Relaxed structures from a DFT study of the aqueous cleavage of the Ge-Si bond of GeH(SiH3)F-SiH3 (a cluster model of SiGe) by F⁻; 3 further explicit waters

They can include metastable forms and fragments. Learned potentials proposed many of the starting structures.

The reactants' complex (2 F, 1 Ge, 13 H, 3 O and 2 Si atoms, charge -1, singlet), relaxed in B3LYP-D4 in a continuum of water:
21
pbc="F F F"
F -2.842 -1.764 0.068
Ge -1.035 -1.268 0.149
Si -0.233 -2.775 1.823
Si -1.359 1.037 0.713
F 1.615 1.327 -1.368
O 1.454 -0.664 0.196
O -0.149 0.786 -3.202
O 1.637 3.633 -0.179
H -0.674 -1.607 -1.308
H 0.903 -3.575 1.297
H -1.317 -3.698 2.248
H 0.228 -2.003 3.005
H -0.176 1.592 1.414
H -2.532 1.109 1.624
H -1.647 1.847 -0.495
H 1.955 -1.382 -0.22
H 1.557 0.121 -0.429
H 0.522 0.997 -2.495
H -0.639 0.03 -2.847
H 1.117 3.516 0.629
H 1.615 2.74 -0.624

The products' complex (2 F, 1 Ge, 13 H, 3 O and 2 Si atoms, charge -1, singlet), relaxed in B3LYP-D4 in a continuum of water:
21
pbc="F F F"
F 0.289 -0.157 0.749
Ge -1.041 0.768 -0.367
Si 0.198 2.809 -0.378
Si 2.755 -0.495 -1.324
F -2.466 1.647 -1.357
O -2.621 -2.2 1.575
O 0.137 -2.751 1.223
O -2.225 0.499 1.013
H -0.988 -0.386 -1.381
H 0.464 3.216 -1.783
H 1.489 2.702 0.345
H -0.63 3.862 0.267
H 2.015 -1.776 -1.268
H 3.26 -0.128 0.02
H 3.913 -0.651 -2.244
H -1.696 -2.519 1.498
H -2.539 -1.237 1.385
H 0.609 -2.922 2.051
H 1.878 0.577 -1.851
H -3.063 0.926 0.774
H 0.262 -1.784 1.052

An intermediate (2 F, 1 Ge, 13 H, 3 O and 2 Si atoms, charge -1, singlet), relaxed in B3LYP-D4 in a continuum of water:
21
pbc="F F F"
F 3.174 1.545 -1.276
Ge 1.523 0.612 -1.052
Si 2.376 -1.616 -1.039
Si 0.825 1.652 0.982
F -0.406 -0.491 -0.829
O -2.582 0.944 -1.049
O -1.094 -1.835 1.312
O -3.347 -0.13 1.458
H 0.905 1.135 -2.362
H 2.045 -2.266 0.255
H 3.854 -1.642 -1.207
H 1.766 -2.412 -2.136
H 0.67 0.622 2.042
H -0.481 2.336 0.796
H 1.819 2.656 1.448
H -1.734 0.427 -1.011
H -2.311 1.869 -0.956
H -0.777 -1.353 0.503
H -0.447 -1.616 1.998
H -3.182 0.324 0.603
H -2.596 -0.76 1.519

An intermediate (2 F, 1 Ge, 13 H, 3 O and 2 Si atoms, charge -1, singlet), relaxed in B3LYP-D4 in a continuum of water:
21
pbc="F F F"
F 1.517 -0.973 -0.549
Ge 1.963 0.692 0.034
Si 1.477 1.102 2.34
Si -2.206 -0.509 1.234
F 3.703 0.062 0.372
O -0.066 1.248 -0.494
O -0.837 0.435 -2.977
O -0.725 -2.041 -1.751
H 2.37 1.577 -1.145
H 0.333 2.028 2.494
H 1.183 -0.206 2.971
H 2.695 1.688 2.952
H -2.521 -1.793 0.452
H -1.861 -1.196 2.551
H -3.653 -0.158 1.568
H -0.768 0.761 0.073
H -0.303 1.033 -1.437
H -0.85 -0.506 -2.677
H -0.143 0.474 -3.654
H 0.095 -1.749 -1.304
H -1.404 -1.968 -1.054

An intermediate (2 F, 1 Ge, 13 H, 3 O and 2 Si atoms, charge -1, singlet), relaxed in B3LYP-D4 in a continuum of water:
21
pbc="F F F"
F -2.529 1.502 -1.561
Ge -1.095 1.122 -0.41
Si -1.637 2.521 1.452
Si -1.402 -1.248 -0.268
F 2.519 -0.704 -0.317
O 1.789 -0.409 -2.796
O 0.957 0.764 1.042
O 2.112 -3.148 0.475
H 0.03 1.628 -1.328
H -3.021 3.046 1.314
H -1.545 1.735 2.709
H -0.693 3.665 1.528
H -2.861 -1.534 -0.265
H -0.787 -1.924 -1.438
H -0.804 -1.79 0.978
H 2.064 -0.518 -1.844
H 1.018 0.177 -2.755
H 0.777 0.272 1.857
H 1.595 0.182 0.52
H 2.254 -2.207 0.175
H 1.259 -3.133 0.932
